Relaxed surfaces of Hf2TaB6 (P6/mmm)

Miller indices refer to the conventional cell with roughly a = 5.4 Å, c = 3.4 Å. A slab's termination, or an adsorbate's site, needn't be the most stable one. Unless it was free, the lattice is the bulk crystal's, which may come from another functional.

A (11-21) slab (24 B, 8 Hf and 4 Ta atoms), relaxed in r2SCAN:
36
Lattice="6.3908 0 0 -0.4565 6.3744 0 0 0 22.0694" pbc="T T F"
B 4.028 2.075 7.572
B 1.782 4.166 7.572
B 5.829 6.261 7.578
Hf 2.304 0.182 7.845
Hf 0.017 2.311 7.845
B 4.744 0.516 8.026
B 2.469 2.653 8.022
Ta 4.135 4.442 7.987
B 0.176 4.769 8.026
B 1.675 1.799 9.603
B 5.808 3.944 9.603
B 3.519 6.074 9.603
Ta 0.004 0.005 9.986
Hf 4.118 2.133 9.993
Hf 1.833 4.26 9.993
B 2.422 0.336 10.292
B 0.162 2.44 10.292
B 4.272 4.589 10.3
B 5.794 1.625 11.777
B 3.489 3.747 11.77
B 1.207 5.896 11.777
Ta 1.822 1.957 12.083
Hf 5.927 4.076 12.076
Hf 3.642 6.203 12.076
B 0.151 0.162 12.466
B 4.242 2.261 12.466
B 1.953 4.392 12.466
B 3.473 1.445 14.044
B 1.193 3.567 14.044
B 5.291 5.683 14.047
Ta 3.625 3.894 14.083
Hf 5.912 1.78 14.224
Hf 1.353 6.024 14.224
B 1.932 2.075 14.492
B 5.978 4.17 14.497
B 3.732 6.261 14.497

A (11-21) slab with CO added as an adsorbate (24 B, 1 C, 8 Hf, 1 O and 4 Ta atoms), relaxed in r2SCAN with the first 18 atoms held:
38
Lattice="6.3908 0 0 -0.4565 6.3744 0 0 0 22.0694" pbc="T T F"
B 4.028 2.075 6.322
B 1.782 4.166 6.322
B 5.829 6.261 6.328
Hf 2.304 0.182 6.595
Hf 0.017 2.311 6.595
Ta 4.135 4.442 6.737
B 4.744 0.516 6.776
B 2.469 2.653 6.772
B 0.176 4.769 6.776
B 1.675 1.799 8.353
B 5.808 3.944 8.353
B 3.519 6.074 8.353
Ta 0.004 0.005 8.736
Hf 4.118 2.133 8.743
Hf 1.833 4.26 8.743
B 2.422 0.336 9.042
B 0.162 2.44 9.042
B 4.272 4.589 9.05
B 5.795 1.627 10.53
B 3.492 3.751 10.508
B 1.209 5.896 10.53
Ta 1.828 1.964 10.843
Hf 5.924 4.08 10.83
Hf 3.646 6.2 10.83
B 0.149 0.16 11.213
B 4.241 2.27 11.219
B 1.962 4.392 11.218
B 3.477 1.441 12.784
B 1.19 3.57 12.784
B 5.31 5.703 12.785
Ta 3.624 3.892 12.908
Hf 5.924 1.781 12.975
Hf 1.354 6.036 12.974
B 1.922 2.064 13.248
B 6.014 4.196 13.233
B 3.757 6.298 13.233
C 3.565 3.82 15.035
O 3.529 3.759 16.176

A (11-21) slab with CO added as an adsorbate (24 B, 1 C, 8 Hf, 1 O and 4 Ta atoms), relaxed in r2SCAN with the first 18 atoms held:
38
Lattice="6.3908 0 0 -0.4565 6.3744 0 0 0 22.0694" pbc="T T F"
B 4.028 2.075 6.322
B 1.782 4.166 6.322
B 5.829 6.261 6.328
Hf 2.304 0.182 6.595
Hf 0.017 2.311 6.595
Ta 4.135 4.442 6.737
B 4.744 0.516 6.776
B 2.469 2.653 6.772
B 0.176 4.769 6.776
B 1.675 1.799 8.353
B 5.808 3.944 8.353
B 3.519 6.074 8.353
Ta 0.004 0.005 8.736
Hf 4.118 2.133 8.743
Hf 1.833 4.26 8.743
B 2.422 0.336 9.042
B 0.162 2.44 9.042
B 4.272 4.589 9.05
B 5.8 1.633 10.535
B 3.493 3.753 10.522
B 1.206 5.898 10.524
Ta 1.83 1.957 10.821
Hf 3.642 6.204 10.808
Hf 5.926 4.079 10.855
B 0.154 0.165 11.215
B 4.249 2.269 11.23
B 1.946 4.396 11.206
B 3.461 1.433 12.711
B 5.299 5.73 12.697
B 1.237 3.575 12.75
Ta 3.607 3.903 12.864
Hf 1.38 6.044 12.99
Hf 5.924 1.75 13.068
B 1.953 2.088 13.231
B 3.748 6.272 13.215
B 6.057 4.265 13.31
C 5.149 3.533 14.375
O 5.498 2.516 15.057
